Trigonal Ta3FeCo7Sn from first principles

This crystal was built from Ta3Fe8Sn (R3m; itself a constructed crystal) by replacing 87.5% of the Fe by Co in an ordered pattern.

Method
VASP relaxed the cell in PBEsol, with PBE PAW potentials (Fe, Co, Sn_d, Ta_pv), a 450 eV cutoff, Gaussian smearing of 0.1 eV. That geometry also served for r2SCAN (VASP). A copy was also relaxed with the machine-learned potential PET-OMat-S.

Computing times, on virtual CPUs of a shared AMD EPYC server
Method | k-points | One run
PBEsol (VASP) | 7×7×7 | not given
r2SCAN (VASP) | 7×7×7 | not given
PET-OMat-S | n/a | under 1 s on 1 CPU
PBEsol+DMFT (w2dynamics) | 8×8×8 | 16 min on 16 CPUs
One run is the wall time to compute the 12-atom cell from scratch, at fixed geometry with those k-points, plus any analysis of its bands, orbitals and charges, which differs between methods. DMFT's k-points and times are for primitive cells, which can have fewer atoms, and one run covers its bands and all the iterations of its loop.

The density of states is a broadened average over interpolated bands, and can be 20% or more from the value at the Fermi level itself. The spins were started parallel, and another order may lie lower.

Structure
data_Ta3FeCo7Sn
_symmetry_space_group_name_H-M 'R3m'
_symmetry_Int_Tables_number 160
_cell_length_a 4.748
_cell_length_b 4.748
_cell_length_c 22.924
_cell_angle_alpha 90
_cell_angle_beta 90
_cell_angle_gamma 120
loop_
_atom_site_label
_atom_site_fract_x
_atom_site_fract_y
_atom_site_fract_z
Co1 0 0 0.3102
Fe1 0 0 0.8109
Co2 0.0033 0.5017 0.0635
Co3 0.3306 0.1653 0.2253
Sn1 0 0 0.6257
Ta1 0 0 0.9991
Ta2 0 0 0.1228
Ta3 0 0 0.4984

Stability
At 0 K, PET-OMat-S finds no imaginary vibration in a supercell of 48 atoms.

Properties
Property | PBEsol | PET-OMat-S | r2SCAN
Formation energy (eV/atom) | −0.199 | −0.159 | n/a
Spin moment per atom (μB) | 0.37 | n/a | 0.90
Volume per atom (Å³) | 12.43 | 12.95 | n/a
Bulk modulus (GPa) | n/a | 187 | n/a
Density of states within 0.4 eV of E_F (states/eV per atom) | 1.26 | n/a | 1.06

It has no band gap in PBEsol, and the states at the Fermi level are mainly Co d. Dynamical mean-field theory (PBEsol+DMFT in w2dynamics; U = 7.3 eV and J = 0.88 eV on Co d; U = 6.6 eV and J = 0.82 eV on Fe d) describes the paramagnet at 600 K. Such results depend on U and J. The paramagnet is a Fermi liquid. It has a mass enhancement of 1.6 and unscreened d moments of up to 0.9 μB.